Relaxed structures: amorphous SiO2/HfO2 with an oxide layer of 75% Be and 25% Dy

Each slab has the added oxide between SiO2 below and HfO2 above. Learned potentials melted, quenched and relaxed it. DFT then relaxed only its middle, for up to 12 steps.

A slab (Be6Dy2Hf24O105Si24), relaxed in r2SCAN:
161
Lattice="10.5 0 0 0 10.5 0 0 0 28" pbc="T T F"
O 3.771 7.743 5.22
O 9.585 5.311 5.324
O 9.465 2.635 5.447
O 9.933 0.17 5.498
O 1.26 6.575 5.497
O 5.697 9.625 5.501
O 1.648 9.165 5.598
O 7.476 1.032 5.861
Si 2.315 7.725 5.916
O 9.752 8.157 5.877
O 6.062 6.858 5.991
Si 5.131 8.196 6.007
Si 10.224 6.617 6.062
Si 9.016 1.282 6.214
O 4.958 1.707 6.197
Si 0.182 9.459 6.214
Si 6.038 0.501 6.324
Si 9.757 3.975 6.252
O 5.662 4.224 6.566
O 0.708 3.971 6.969
Si 4.71 3.021 7.135
O 3.136 3.356 7.163
Si 5.891 5.716 7.165
O 8.655 4.036 7.44
O 2.402 7.455 7.526
O 9.818 6.382 7.633
O 4.741 8.423 7.578
O 9.345 1.273 7.835
O 0.458 9.829 7.79
O 6.136 0.165 7.883
Si 1.774 3.389 8.034
O 4.539 5.926 8.057
O 7.151 5.95 8.154
Si 8.667 5.42 8.274
Si 3.788 7.325 8.333
O 1.317 1.88 8.465
Si 0.189 0.711 8.624
O 5.104 2.772 8.68
O 1.867 4.333 9.328
Si 6.567 10.351 9.42
O 9.073 5.147 9.769
O 3.474 7.77 9.834
O 7.883 9.441 9.823
O 6.771 1.322 10.12
O 5.38 9.54 10.141
O 10.364 0.604 10.194
Si 5.703 2.57 10.179
O 6.142 3.939 10.884
Si 1.625 4.288 10.946
Si 4.142 8.806 10.872
O 9.39 7.496 10.999
Si 9.563 5.88 11.112
O 0.988 2.805 11.226
Si 8.265 8.647 11.21
O 3.227 10.07 11.336
O 4.653 1.955 11.356
O 0.588 5.477 11.367
Si 10.444 1.629 11.458
O 2.941 4.518 11.755
O 7.003 7.904 11.844
O 9.073 2.236 12.007
Be 6.989 4.744 12.131
O 8.604 5.127 12.179
O 4.458 7.895 12.16
Si 3.944 0.722 12.261
O 8.73 9.742 12.336
Be 8.607 3.578 12.566
O 0.435 0.571 12.677
Dy 4.613 3.937 12.812
O 5.915 5.744 12.755
Si 5.837 7.349 12.821
O 2.851 1.494 13.098
O 7.202 3.503 13.13
O 5.114 0.003 13.152
Dy 6.918 1.414 13.505
Si 9.787 10.153 13.513
Be 1.598 0.988 13.704
O 5.155 2.546 14.331
O 5.902 7.897 14.33
O 0.059 9.005 14.262
O 0.722 3.829 14.444
O 8.974 0.66 14.489
O 10.382 6.415 14.935
Si 1.03 5.257 15.043
O 2.52 5.887 14.965
O 1.062 1.132 15.106
Be 0.462 7.868 15.134
Hf 5.088 9.521 15.209
O 6.484 0.394 15.33
Be 1.357 2.733 15.369
Be 4.338 2.501 15.565
O 3.344 10.235 15.631
O 2.859 2.752 15.833
Hf 9.727 1.075 16.423
O 7.979 6.408 16.604
O 0.991 7.826 16.645
O 8.134 2.433 16.743
O 4.461 7.517 16.72
O 4.615 4.926 16.773
O 1.001 5.142 16.78
Hf 2.442 0.976 16.937
O 0.647 2.566 16.869
O 4.854 2.011 16.976
Hf 2.958 6.088 16.963
Hf 9.83 6.428 17.2
Hf 6.747 0.855 17.275
Hf 6.166 6.235 17.262
O 5.58 9.729 17.322
O 8.451 10.395 17.323
O 0.657 0.006 17.463
Hf 4.536 3.47 18.338
O 6.43 4.603 18.412
O 9.66 4.812 18.404
Hf 1.129 8.839 18.432
O 2.921 9.967 18.386
Hf 8.155 3.449 18.506
Hf 1.002 3.647 18.469
O 2.818 4.704 18.494
Hf 4.43 8.647 18.488
O 2.708 2.209 18.761
O 2.726 7.398 18.756
O 10.03 7.551 18.812
O 6.437 2.08 18.931
O 6.034 7.328 18.878
O 9.797 2.278 18.968
O 1.04 3.362 20.549
O 4.545 3.361 20.543
O 8.044 3.362 20.546
O 1.045 8.613 20.559
O 4.546 8.614 20.559
O 8.048 8.616 20.56
O 1.044 0.835 20.747
O 4.544 0.834 20.746
O 1.046 6.087 20.747
O 4.546 6.087 20.742
O 8.045 6.09 20.748
O 8.044 0.835 20.753
Hf 6.294 1.95 21.031
Hf 2.794 1.951 21.029
Hf 9.793 1.953 21.035
Hf 2.796 7.204 21.04
Hf 6.295 7.205 21.039
Hf 9.796 7.205 21.041
Hf 1.044 4.616 22.133
Hf 4.544 4.614 22.128
Hf 8.043 4.614 22.131
Hf 1.044 9.869 22.142
Hf 4.544 9.868 22.143
Hf 8.044 9.867 22.146
O 2.795 3.323 22.498
O 6.293 3.32 22.5
O 9.791 3.322 22.506
O 2.794 8.575 22.513
O 6.296 8.572 22.515
O 9.797 8.575 22.516
O 2.794 0.518 22.564
O 6.291 0.516 22.567
O 9.795 0.517 22.568
O 2.796 5.763 22.561
O 6.292 5.761 22.56
O 9.794 5.763 22.561

A slab (Be6Dy2Hf24O105Si24), relaxed in r2SCAN:
161
Lattice="10.5 0 0 0 10.5 0 0 0 28" pbc="T T F"
O 0.125 0.099 5.194
O 0.422 7.996 5.251
O 2.744 9.601 5.4
O 8.546 9.056 5.497
O 8.246 1.367 5.618
Si 1.164 9.407 5.659
O 7.656 3.997 5.802
O 8.871 6.288 5.761
Si 9.131 0.048 5.9
Si 9.46 7.758 5.981
O 6.388 6.367 6.337
O 4.395 0.877 6.35
O 4.925 8.612 6.415
Si 7.702 5.45 6.537
Si 7.792 2.586 6.608
Si 3.871 9.848 6.585
O 3.899 6.18 7.058
Si 5.206 7.167 7.098
O 3.931 3.467 7.162
O 6.352 2.299 7.261
O 1.158 9.436 7.271
Si 4.771 2.083 7.393
O 9.299 10.493 7.53
O 9.624 7.905 7.617
O 8.867 2.793 7.819
Si 3.706 4.853 7.993
O 7.91 5.144 8.142
Si 10.282 9.322 8.077
O 3.472 9.816 8.173
O 2.251 5.004 8.692
O 5.641 7.363 8.663
O 4.45 1.598 8.907
Si 8.786 3.986 8.93
O 10.235 4.651 8.965
O 4.837 4.93 9.182
Si 4.099 0.108 9.476
Si 1.026 5.261 9.67
O 10.369 9.253 9.683
Si 5.236 6.375 9.841
O 0.942 6.849 9.94
O 5.548 10.101 10.13
O 8.314 3.632 10.44
O 4.012 7.03 10.612
O 3.026 0.086 10.696
Si 0.315 8.1 10.738
O 6.564 6.28 10.798
O 6.427 1.947 10.96
O 1.108 4.409 11.046
Si 6.323 0.365 11.34
Si 7.385 3.042 11.635
O 9.643 7.468 11.678
O 1.315 8.816 11.755
O 7.867 10.449 11.812
Be 4.235 7.644 11.928
Si 2.568 9.803 12.074
Si 6.574 5.836 12.338
O 6.572 4.225 12.382
Si 1.198 4.604 12.627
O 3.714 8.824 12.628
O 5.491 0.237 12.698
O 2.457 5.616 12.815
O 8.204 2.32 12.888
O 5.091 6.457 12.862
Si 9.438 6.766 13.118
Si 8.374 0.665 13.207
O 10.31 5.333 13.235
O 7.84 6.38 13.174
O 2.012 0.272 13.255
O 1.319 3.218 13.435
Si 3.795 5.764 13.682
O 9.863 0.705 13.793
Be 2.252 1.728 13.915
O 4.313 4.383 14.202
O 3.828 1.698 14.269
O 9.818 7.748 14.339
O 7.501 0.06 14.462
Hf 5.355 0.286 14.62
O 3.409 6.866 14.781
Dy 10.044 2.901 14.961
Dy 0.678 10.074 15.117
O 1.345 1.717 15.351
O 6.154 2.011 15.435
O 4.862 9.028 15.438
Hf 4.466 3.058 15.597
O 5.894 6.459 15.643
Si 4.629 7.457 15.729
Be 9.217 7.978 15.75
Be 8.217 0.064 15.994
O 9.34 9.443 16.246
O 9.046 1.468 16.428
O 3.749 1.299 16.817
O 0.646 3.986 16.835
O 8.866 6.912 16.786
O 8.389 4.032 16.917
O 3.19 3.986 16.995
O 5.845 3.989 16.999
O 7.031 0.146 17.099
O 3.783 7.221 17.126
O 1.152 0.117 17.34
Hf 1.813 2.167 17.338
Hf 7.176 2.281 17.284
Hf 7.064 5.87 17.257
O 1.114 7.713 17.351
Hf 1.882 5.828 17.464
O 6.556 7.817 17.721
Be 6.957 9.356 18.107
Be 1.57 9.187 18.176
Hf 9.769 0.364 18.515
Hf 9.674 3.99 18.519
Hf 4.362 0.582 18.628
Hf 4.524 4.036 18.648
Hf 9.76 7.5 18.579
O 0.297 2.196 18.688
O 5.615 2.189 18.713
O 0.354 5.705 18.748
O 5.603 5.746 18.797
Hf 4.818 7.704 18.768
O 3.025 9.295 18.922
O 8.322 2.256 19.002
O 8.329 5.736 19.03
O 8.322 9.277 18.98
O 5.607 9.574 18.974
O 3.011 2.263 19.072
O 3.009 5.622 19.052
O 0.294 9.217 19.128
O 4.18 0.505 20.697
O 9.432 0.507 20.709
O 4.18 4.012 20.702
O 9.431 4.009 20.71
O 4.18 7.505 20.699
O 9.433 7.504 20.709
O 1.653 0.505 20.895
O 6.905 0.506 20.899
O 1.651 4.009 20.889
O 6.906 4.007 20.899
O 1.65 7.503 20.895
O 6.904 7.507 20.901
Hf 2.769 2.258 21.177
Hf 8.022 2.256 21.189
Hf 2.771 5.757 21.181
Hf 8.022 5.758 21.193
Hf 2.768 9.255 21.179
Hf 8.02 9.257 21.191
Hf 0.188 0.505 22.29
Hf 5.431 0.505 22.283
Hf 0.188 4.006 22.29
Hf 5.434 4.007 22.286
Hf 0.185 7.504 22.293
Hf 5.43 7.506 22.287
O 1.335 2.259 22.706
O 4.138 2.257 22.651
O 6.579 2.256 22.71
O 9.392 2.256 22.664
O 1.334 5.752 22.713
O 4.136 5.765 22.66
O 6.578 5.755 22.715
O 9.39 5.762 22.669
O 1.335 9.253 22.712
O 4.137 9.258 22.652
O 6.579 9.257 22.715
O 9.393 9.258 22.662

A slab (Be6Dy2Hf24O105Si24), relaxed in r2SCAN:
161
Lattice="10.5 0 0 0 10.5 0 0 0 28" pbc="T T F"
O 7.008 1.477 5.366
O 7.602 4.289 5.399
O 7.91 9.407 5.452
O 3.692 1.853 5.566
O 8.846 6.849 5.625
O 3.615 4.779 5.667
O 2.352 7.379 5.742
O 5.194 10.15 5.77
O 0.074 8.82 5.975
Si 6.789 10.482 6.011
Si 7.038 2.917 6.136
O 2.514 9.981 6.068
Si 9.007 8.393 6.177
Si 3.836 0.393 6.32
Si 3.943 3.288 6.321
Si 7.943 5.652 6.271
Si 2.973 6.073 6.489
Si 1.629 8.667 6.463
O 6.534 6.389 6.584
O 5.534 3.272 6.677
O 1.665 5.462 7.24
O 8.116 2.613 7.302
O 4.109 6.675 7.495
O 2.869 3.189 7.551
O 8.678 5.124 7.635
O 6.96 10.434 7.631
O 8.649 8.45 7.776
O 3.984 0.674 7.926
O 0.127 3.354 7.854
Si 5.672 6.67 7.915
Si 1.584 4.051 8.018
Si 9.042 3.619 8.15
O 1.655 8.47 8.089
O 6.181 8.06 8.611
Si 7.398 9.168 8.552
O 5.913 5.393 8.883
Si 3.749 0.627 9.513
O 1.887 4.209 9.646
Si 2.232 8.4 9.597
O 8.699 3.39 9.694
O 3.159 7.163 9.868
O 3.051 9.762 9.952
O 5.229 0.785 10.136
O 2.823 1.813 10.11
O 7.441 9.702 10.087
Si 6.471 5.67 10.403
O 7.961 6.175 10.548
O 0.921 8.423 10.567
Si 2.586 3.265 10.77
Si 6.502 0.239 10.94
Si 8.026 3.022 11.094
Be 3.816 6.574 11.064
O 7.489 1.507 11.172
O 6.601 4.02 11.174
O 5.307 6.345 11.214
O 4.046 3.768 11.351
Be 8.642 6.343 11.901
O 10.249 6.478 12.021
Si 0.309 8.006 11.975
O 1.673 3.248 12.112
O 9.017 3.371 12.276
Si 5.322 3.767 12.331
O 2.868 6.402 12.308
O 9.563 8.983 12.331
O 5.886 10.084 12.32
O 0.37 1.309 13.129
O 5.68 2.453 13.165
O 7.807 6.3 13.164
O 1.39 8.255 13.229
Dy 1.043 5.135 13.326
O 3.516 0.638 13.386
Be 9.601 2.467 13.388
O 5.44 4.954 13.424
Si 2.832 7.467 13.528
Si 4.734 10.066 13.484
O 4.038 8.569 13.634
Hf 9.751 10.354 13.691
O 8.432 1.279 13.847
Hf 2.167 2.015 13.853
Si 6.79 5.565 14.108
O 2.725 3.822 14.407
O 10.159 3.437 14.58
O 7.594 4.28 14.815
O 2.596 6.418 14.755
Dy 6.856 2.129 14.899
O 5.557 10.401 14.905
O 10.122 5.958 14.959
Be 9.171 4.654 15.068
O 6.227 6.481 15.323
Be 2.97 4.997 15.383
O 10.43 9.92 15.45
O 1.397 1.673 15.698
O 8.867 1.639 16.562
Hf 0.114 2.816 16.55
O 1.412 4.621 16.555
O 1.368 7.929 16.632
O 3.677 0.967 16.723
O 3.964 5.002 16.665
O 3.939 8.167 16.749
O 9.257 4.548 16.802
Si 0.307 9.156 16.767
Hf 4.963 9.956 16.803
Hf 0.092 6.212 16.875
Hf 5.245 6.616 16.974
O 9.504 8.159 17.028
O 6.408 8.592 17.385
O 6.094 0.893 17.745
O 6.628 3.211 17.869
O 1.098 9.999 17.952
Be 5.396 2.323 18.072
Hf 2.506 1.058 18.247
Hf 2.664 4.555 18.205
O 6.789 6.194 18.193
Hf 8.024 1.237 18.275
O 1.444 2.774 18.254
Hf 2.638 7.983 18.305
Hf 7.982 4.566 18.356
Hf 8.007 8.013 18.357
O 1.507 6.239 18.489
O 4.048 2.759 18.746
O 9.256 6.303 18.766
O 3.995 6.453 18.795
O 3.763 9.816 18.778
O 8.764 9.913 18.787
O 9.147 2.856 18.867
O 2.713 1.111 20.448
O 7.963 1.093 20.447
O 2.714 4.604 20.441
O 7.963 4.594 20.442
O 2.713 8.113 20.444
O 7.963 8.097 20.445
O 5.243 1.102 20.64
O 10.492 1.104 20.643
O 5.242 4.601 20.637
O 10.492 4.601 20.643
O 5.242 8.105 20.639
O 10.49 8.106 20.644
Hf 4.127 2.852 20.926
Hf 9.378 2.851 20.929
Hf 4.13 6.353 20.923
Hf 9.38 6.35 20.928
Hf 4.126 9.854 20.93
Hf 9.376 9.853 20.932
Hf 1.463 1.106 22.034
Hf 6.712 1.097 22.032
Hf 1.468 4.604 22.029
Hf 6.715 4.596 22.027
Hf 1.465 8.107 22.031
Hf 6.713 8.097 22.03
O 8.007 2.845 22.4
O 2.761 2.859 22.403
O 8.012 6.341 22.4
O 2.764 6.356 22.395
O 8.007 9.842 22.406
O 2.759 9.858 22.405
O 5.566 2.85 22.454
O 0.318 2.856 22.459
O 0.323 6.356 22.454
O 5.57 6.35 22.451
O 5.565 9.849 22.458
O 0.316 9.858 22.46

A slab (Be6Dy2Hf24O105Si24), relaxed in r2SCAN:
161
Lattice="10.5 0 0 0 10.5 0 0 0 28" pbc="T T F"
O 0.666 5.363 5.203
O 9.705 2.914 5.285
O 4.953 0.424 5.643
O 2.442 7.147 5.572
O 10.183 0.298 5.712
O 7.594 1.298 5.723
O 0.193 8.203 5.809
O 2.316 9.972 5.809
Si 10.303 4.247 6.018
Si 0.956 6.766 6.026
Si 9.18 1.547 6.061
O 4.221 5.457 6.051
O 5.508 2.968 6.178
Si 6.073 1.426 6.325
O 6.653 5.391 6.316
O 4.506 8.368 6.271
Si 0.749 9.684 6.275
Si 3.874 9.891 6.346
O 9.153 5.271 6.477
Si 3.725 6.947 6.508
Si 5.353 4.503 6.696
O 0.578 3.699 7.34
Si 7.882 5.614 7.322
O 0.909 6.389 7.625
O 9.308 1.839 7.66
O 6.154 0.969 7.891
O 0.769 9.697 7.908
O 3.804 10.355 7.91
O 7.91 7.113 7.972
O 3.369 6.848 8.105
O 5.13 4.514 8.317
Si 10.492 2.656 8.435
O 7.689 4.542 8.543
O 1.204 1.643 8.813
Si 2.011 6.292 8.811
Si 4.909 0.551 8.86
Si 0.846 0.08 9.268
Si 6.294 4.687 9.431
O 2.235 4.826 9.467
Si 7.892 6.987 9.629
O 9.955 3.501 9.717
O 4.154 1.638 9.781
O 5.55 9.913 9.827
O 6.484 6.216 10.028
O 1.797 7.205 10.131
O 1.998 9.761 10.051
O 10.063 0.208 10.199
O 9.166 6.118 10.218
O 7.827 8.466 10.242
O 6.095 3.655 10.599
Si 9.714 4.688 10.811
Si 6.775 9.557 10.82
O 7.594 0.439 11.074
Si 2.186 4.583 11.067
Si 2.024 8.522 11.08
Be 9.17 0.698 11.262
Si 3.508 1.766 11.258
O 2.623 3.08 11.356
O 0.671 4.917 11.564
O 2.572 0.633 11.934
O 3.47 8.575 11.913
Dy 6.759 2.272 11.96
O 8.721 4.151 11.958
O 3.254 5.439 11.955
Be 4.866 8.01 12.179
O 6.084 8.937 12.157
O 4.759 1.566 12.339
O 0.965 8.412 12.269
O 9.334 1.659 12.542
Be 8.938 3.081 12.999
O 5.078 6.752 13.14
Si 3.99 5.504 13.403
Hf 3.582 0.06 13.455
O 8.083 10.306 13.728
Be 9.188 0.826 13.88
O 7.624 2.99 13.92
O 4.928 4.305 13.949
Be 6.364 6.692 13.917
Dy 1.13 7.479 14.114
O 2.85 5.993 14.455
O 7.141 7.933 14.452
O 2.959 1.586 14.551
O 2.552 9.239 14.635
Si 6.984 9.584 14.553
O 5.475 10.256 14.586
O 7.168 5.675 14.799
O 9.639 7 14.908
O 9.944 1.062 15.163
Hf 6.428 3.721 15.278
Si 8.153 6.887 15.398
Be 2.677 5.827 16.079
Hf 2.728 2.462 16.234
O 7.274 9.649 16.193
O 6.685 1.891 16.267
O 1.87 4.38 16.329
O 1.766 7.311 16.396
O 4.564 3.314 16.498
Hf 2.613 9.297 16.632
Hf 5.498 0.298 16.731
Si 10.394 0.826 16.664
O 4.629 8.835 16.808
O 7.636 4.174 16.93
O 0.781 9.99 16.875
O 3.51 0.674 17.018
O 4.069 5.935 16.953
O 7.903 7.088 17.002
O 0.828 2.12 17.093
O 9.108 0.65 17.69
O 10.022 5.713 18.046
Hf 7.717 2.196 18.082
Hf 0.873 4.072 18.13
Hf 7.961 9.278 18.065
Hf 4.435 4.322 18.226
Hf 4.629 7.409 18.24
Hf 0.874 7.198 18.262
O 6.628 0.413 18.366
Hf 7.955 5.46 18.396
O 2.073 5.656 18.61
O 5.937 5.78 18.628
O 2.706 8.36 18.631
O 2.748 3.219 18.655
O 9.371 3.376 18.738
O 9.665 8.431 18.735
O 6.106 3.217 18.801
O 6.296 8.405 18.791
O 0.881 1.84 20.393
O 4.384 1.837 20.388
O 7.883 1.841 20.387
O 0.89 7.09 20.375
O 4.384 7.089 20.386
O 7.883 7.091 20.378
O 0.889 4.365 20.577
O 4.387 4.365 20.578
O 7.887 4.368 20.576
O 0.888 9.62 20.572
O 4.389 9.616 20.584
O 7.886 9.618 20.579
Hf 2.638 3.249 20.871
Hf 6.137 3.251 20.867
Hf 9.636 3.253 20.872
Hf 2.636 8.502 20.863
Hf 6.137 8.503 20.869
Hf 9.637 8.506 20.858
Hf 0.886 0.585 21.973
Hf 4.388 0.588 21.973
Hf 7.887 0.59 21.971
Hf 0.89 5.842 21.961
Hf 4.388 5.836 21.968
Hf 7.888 5.841 21.964
O 2.636 1.882 22.348
O 6.135 1.882 22.342
O 9.63 1.885 22.349
O 2.631 7.134 22.338
O 6.14 7.131 22.341
O 9.638 7.136 22.328
O 2.639 4.691 22.393
O 6.138 4.69 22.392
O 9.639 4.696 22.391
O 2.633 9.939 22.392
O 6.139 9.94 22.4
O 9.639 9.942 22.389

A slab (Be6Dy2Hf24O105Si24), relaxed in r2SCAN:
161
Lattice="10.5 0 0 0 10.5 0 0 0 28" pbc="T T F"
O 6.724 8.22 5.045
O 9.567 7.525 5.066
O 1.742 6.793 5.522
O 4.538 7.1 5.566
Si 8.147 7.855 5.835
Si 0.199 6.823 6.045
Si 5.357 8.448 5.983
O 7.968 3.675 6.215
O 10.166 5.298 6.294
Si 3.17 6.574 6.295
O 4.016 9.436 6.326
O 6.979 1.038 6.507
O 5.403 3.307 6.495
O 3.407 5.007 6.546
O 8.493 9.266 6.616
O 7.877 6.436 6.679
Si 6.842 2.643 6.843
Si 8.683 5.002 6.901
O 6.141 8.973 7.34
Si 7.304 10.127 7.328
O 0.11 7.643 7.447
Si 4.506 4.257 7.462
O 3.148 7.397 7.699
Si 3.329 9.028 7.774
O 1.824 9.548 8.023
O 5.345 5.358 8.375
O 6.963 2.756 8.453
O 3.683 3.305 8.473
O 8.854 4.557 8.474
Si 0.592 8.653 8.611
O 7.638 0.006 8.855
O 9.391 1.949 9.1
O 4.172 9.455 9.09
O 10.077 9.801 9.094
Si 8.357 3.199 9.189
Si 9.036 0.408 9.579
Si 4.965 5.841 9.946
Si 3.337 3.501 10.012
O 0.78 7.72 9.975
O 3.545 5.07 10.316
O 4.453 7.324 10.39
O 1.876 2.922 10.469
O 6.478 8.733 10.47
Si 4.838 8.908 10.454
O 6.266 5.397 10.749
O 8.362 3.502 10.76
O 8.815 7.799 10.831
O 4.436 2.821 11.027
Si 10.278 7.182 11.13
O 8.952 0.282 11.191
O 10.043 5.58 11.152
Si 7.442 8.114 11.556
O 4.483 9.91 11.644
Si 9.267 4.319 11.806
O 6.583 0.993 11.962
Si 1.48 2.788 12.041
Be 5.158 0.652 12.223
Be 6.658 5.334 12.214
O 0.011 3.411 12.389
Si 7.94 0.381 12.472
Si 4.344 3.33 12.57
O 6.9 6.963 12.629
O 0.183 7.622 12.653
O 1.556 1.427 12.845
O 2.71 3.704 12.806
O 8.123 4.599 12.948
O 7.63 9.19 12.865
O 5.273 4.617 13.041
O 4.668 1.945 13.353
O 8.569 1.131 13.72
Be 6.934 7.989 13.807
O 2.884 9.735 13.825
Be 2.399 0.661 13.866
O 3.546 7.002 14.031
O 1.099 5.6 14.076
Be 2.602 5.757 14.154
Si 0.331 7.029 14.154
Dy 8.111 2.966 14.63
Si 2.889 8.403 14.644
Hf 5.094 5.635 14.943
O 9.389 6.906 14.924
O 5.874 0.218 14.998
O 1.324 8.005 15.028
O 2.787 1.568 15.132
Dy 1.564 3.372 15.102
O 3.331 4.781 15.111
O 6.137 7.663 15.058
O 5.982 3.574 15.389
Hf 4.706 1.75 15.494
O 10.011 3.271 15.512
O 3.606 8.601 16.117
Hf 5.76 9.301 16.358
Si 9.176 6.338 16.454
O 8.185 5.03 16.607
O 5.162 5.616 16.906
O 0.149 5.699 16.88
O 4.56 0.312 17.121
O 7.949 2.588 17.084
O 1.15 0.252 17.21
O 7.523 10 17.208
O 4.395 2.939 17.352
O 1.397 3.224 17.433
O 8.607 7.432 17.45
Hf 9.779 3.736 17.491
Hf 6.308 3.886 17.53
Hf 2.18 9.113 17.645
Be 2.838 3.567 18.221
O 5.899 7.985 18.174
O 0.624 8.053 18.167
Hf 7.976 1.121 18.636
O 2.977 7.452 18.616
Hf 1.187 1.414 18.745
Hf 1.118 6.253 18.714
Hf 4.696 6.468 18.709
Hf 7.829 8.66 18.727
Hf 4.569 1.318 18.837
O 9.788 2.153 18.799
O 6.316 2.338 18.937
O 2.847 4.98 18.971
O 2.884 2.369 19.233
O 6.127 5.023 19.184
O 10.024 4.95 19.178
O 9.287 10.038 19.197
O 2.759 10.294 19.201
O 6.373 10.288 19.319
O 4.517 0.988 20.849
O 8.01 0.994 20.849
O 1.014 6.237 20.844
O 4.509 6.239 20.847
O 8.009 6.242 20.844
O 1.005 0.987 20.852
O 1.011 3.707 21.04
O 4.51 3.71 21.037
O 8.01 3.715 21.044
O 1.008 8.96 21.041
O 4.51 8.961 21.046
O 8.009 8.965 21.04
Hf 2.76 4.825 21.327
Hf 6.259 4.828 21.327
Hf 9.761 4.826 21.327
Hf 2.759 10.074 21.332
Hf 6.26 10.08 21.334
Hf 9.759 10.079 21.333
Hf 1.009 2.24 22.435
Hf 4.511 2.242 22.431
Hf 8.01 2.241 22.436
Hf 1.008 7.487 22.43
Hf 4.509 7.489 22.433
Hf 8.008 7.492 22.429
O 2.762 0.945 22.802
O 6.264 0.947 22.809
O 9.757 0.946 22.81
O 2.76 6.193 22.802
O 6.259 6.196 22.801
O 9.762 6.196 22.798
O 2.761 3.387 22.857
O 6.257 3.39 22.856
O 9.761 3.389 22.858
O 2.756 8.636 22.86
O 6.26 8.638 22.859
O 9.758 8.637 22.857

A slab (Be6Dy2Hf24O105Si24), relaxed in r2SCAN:
161
Lattice="10.5 0 0 0 10.5 0 0 0 28" pbc="T T F"
O 8.241 4.316 5.305
O 5.349 4.508 5.437
O 0.232 5.026 5.424
O 10.277 2.437 5.826
O 2.716 5.594 5.838
O 0.695 7.567 5.894
Si 9.689 3.949 6.01
Si 6.854 4.629 6.119
O 0.072 10.287 6.073
Si 1.188 6.043 6.242
O 8.18 1.117 6.266
O 2.595 9.152 6.253
Si 3.985 4.705 6.363
O 5.634 1.477 6.486
Si 9.772 1.103 6.625
O 3.477 3.138 6.601
O 6.851 6.189 6.629
Si 0.996 9.025 6.561
O 5.046 8.304 7.066
Si 7.044 1.832 7.181
Si 4.295 1.884 7.298
O 6.988 3.467 7.271
Si 3.743 9.258 7.402
O 3.729 0.395 7.616
O 9.613 4.097 7.637
O 4.532 5.652 7.613
Si 5.669 6.847 7.569
O 0.929 5.877 7.852
O 0.747 9.041 8.172
O 9.845 1.242 8.276
O 7.288 1.22 8.677
O 4.702 2.615 8.683
Si 10.188 5.199 8.676
O 3.22 8.6 8.796
O 8.946 6.193 8.96
O 6.398 7.083 8.994
Si 8.726 1.387 9.437
Si 1.76 8.651 9.472
O 3.103 4.635 9.833
Si 7.786 6.973 9.75
O 8.278 8.49 9.797
Si 4.303 3.525 9.966
O 0.102 4.568 10.131
O 1.778 7.108 10.127
O 8.76 2.798 10.246
O 9.053 0.319 10.584
O 5.604 4.325 10.562
O 1.694 9.766 10.584
Si 2.829 6.015 10.731
O 4.375 6.614 10.956
O 3.882 2.41 11.055
Si 8.618 9.36 11.089
Si 9.819 3.591 11.166
O 7.206 6.344 11.168
Si 5.692 5.74 11.364
O 9.768 8.543 11.859
O 0.299 2.621 12.014
O 7.314 9.551 12.014
Be 2.049 10.117 12.006
O 2.327 5.566 12.204
O 9.025 4.349 12.389
Si 4.127 1.875 12.533
O 3.264 0.501 12.722
O 0.629 0.19 12.815
O 5.647 1.477 12.916
O 5.487 5.494 13.001
O 2.224 8.812 13.086
Si 0.07 1.632 13.284
Hf 0.222 8.811 13.503
O 3.566 3.014 13.576
Hf 6.713 10.479 13.592
Si 8.882 4.948 13.849
O 9.209 6.562 13.841
O 9.09 1.448 13.89
Dy 3.396 5.229 13.914
Be 6.217 5.361 14.33
O 5.3 9.314 14.321
O 8.743 9.453 14.497
Hf 3.298 9.815 14.493
O 0.985 2.14 14.558
O 7.512 4.642 14.643
Be 2.597 2.539 14.736
O 0.952 7.228 14.802
Be 8.757 0.534 15.144
O 10.08 4.771 15.082
Si 10.129 6.427 15.269
O 1.172 9.71 15.311
O 7.17 0.87 15.433
O 2.992 1.116 15.453
O 2.443 4.082 15.543
O 5.429 5.768 15.63
Be 8.459 8.703 15.79
O 3.327 8.132 15.92
O 9.106 7.354 16.185
Hf 1.017 1.04 16.412
O 9.594 0.243 16.523
Dy 5.605 7.934 16.634
Hf 1.529 8.165 16.691
O 5.106 2.932 16.781
O 4.807 10.049 16.797
O 10.156 2.827 16.918
Hf 1.103 4.24 16.938
Hf 6.003 1.107 17.003
O 0.45 6.226 16.97
O 7.511 9.05 16.962
Hf 6.341 4.574 17.124
O 2.004 2.438 17.63
O 7.277 6.253 17.733
O 1.752 10.064 17.68
O 7.762 3.31 17.779
Hf 9.153 6.5 18.198
Hf 8.726 10.143 18.244
Si 9.252 2.941 18.334
Hf 3.713 3.13 18.313
O 2.47 4.916 18.388
O 2.426 7.739 18.445
Hf 3.604 9.72 18.383
O 7.176 0.77 18.493
O 4.466 1.207 18.742
O 9.924 4.52 18.716
O 5.119 4.657 18.707
O 4.972 8.263 18.732
O 9.84 8.296 18.698
O 9.819 1.418 18.833
Be 2.812 6.348 18.985
O 3.618 2.967 20.401
O 8.868 2.96 20.402
O 3.617 6.462 20.401
O 8.867 6.464 20.401
O 3.616 9.96 20.4
O 8.866 9.963 20.402
O 0.897 2.961 20.598
O 6.146 2.962 20.599
O 0.895 6.457 20.598
O 6.146 6.463 20.597
O 0.893 9.96 20.598
O 6.147 9.963 20.598
Hf 5.034 1.211 20.882
Hf 10.282 1.212 20.884
Hf 5.032 4.712 20.885
Hf 10.282 4.709 20.885
Hf 5.032 8.213 20.883
Hf 10.281 8.209 20.884
Hf 2.37 2.961 21.988
Hf 7.62 2.961 21.988
Hf 2.369 6.458 21.988
Hf 7.618 6.462 21.987
Hf 2.368 9.959 21.985
Hf 7.62 9.961 21.989
O 1.225 1.211 22.411
O 3.666 1.213 22.353
O 6.474 1.211 22.413
O 8.917 1.214 22.36
O 1.223 4.709 22.414
O 3.666 4.714 22.36
O 6.473 4.713 22.412
O 8.914 4.712 22.356
O 1.225 8.209 22.408
O 3.667 8.211 22.358
O 6.475 8.214 22.411
O 8.917 8.212 22.36
